Computed properties of MgPSe2Br (C2/m)

This crystal was modelled from MgSbSe2Br (C2/m; itself a constructed crystal) by replacing Sb by P.

Method
VASP relaxed the cell in r2SCAN, with PBE PAW potentials (Mg, P, Se, Br), a 450 eV cutoff, Gaussian smearing of 0.02 eV. That geometry also served for the hybrid HSE06 (VASP).

Computing times, on virtual CPUs of a shared Intel Xeon server
Method | k-points | One run
r2SCAN (VASP) | 6×6×3 | 4.1 min on 2 CPUs
r2SCAN+D4 (VASP) | 6×6×3 | 6.8 min on 1 CPU
mTASK (VASP) | 6×6×3 | 6.5 min on 1 CPU
M06-SX (VASP) | 4×4×2 | 10 min on 8 CPUs
HSE06 (VASP) | 4×4×2 | 7.2 min on 8 CPUs
One run is the wall time to compute the 10-atom cell from scratch, at fixed geometry with those k-points, plus any analysis of its bands, orbitals and charges, which differs between methods.

The formation energy's elemental references include the Br2 molecule and orthorhombic P. For the thermal conductivity, force constants were fitted to randomly displaced supercells, with k-meshes of their own, for the phonons' Boltzmann equation with three-phonon, four-phonon and isotope scattering. The crystal is perfect, ordered and at its 0 K volume, and conduction and scattering by electrons are left out. With r2SCAN or PBEsol, half of about 90 measured crystals came within a fifth and nine in ten within a factor of 2, not counting the softest and most anharmonic, for which no value is given. Heat that tunnels between modes is added, by Wigner's formula. Where no program gave Born charges under r2SCAN, PBEsol's were used, which in eleven tests changed a value by up to 4%. A learned potential lacks long-range dipole forces, and is typically 10 to 25% from DFT.

Structure
Monoclinic, C2/m (No. 12), with a = 13.438 Å, b = 3.692 Å, c = 10.221 Å, β = 90.5°
Mg 2a (0, 0, 0), 2c (0, 0, 1/2)
Se 4i (0.0830, 0, 0.7618), 4i (0.6399, 0, 0.0506)
Br 4i (0.3824, 0, 0.5866)
P 4i (0.3119, 0, 0.1607)

Properties
Property | r2SCAN | HSE06
Band gap (eV) | 0.86 | 1.28
Formation energy (eV/atom) | −0.786 | n/a
Volume per atom (Å³) | 25.35 | n/a
Mean lattice thermal conductivity at 300 K (W/(m K)) | 1.55 | n/a

In r2SCAN the valence edge is mainly Se p. PBEsol in the program VASP disagrees on the volume per atom, giving 23.53 Å³.

Stability
At 0 K, r2SCAN finds no imaginary vibration at the zone centre.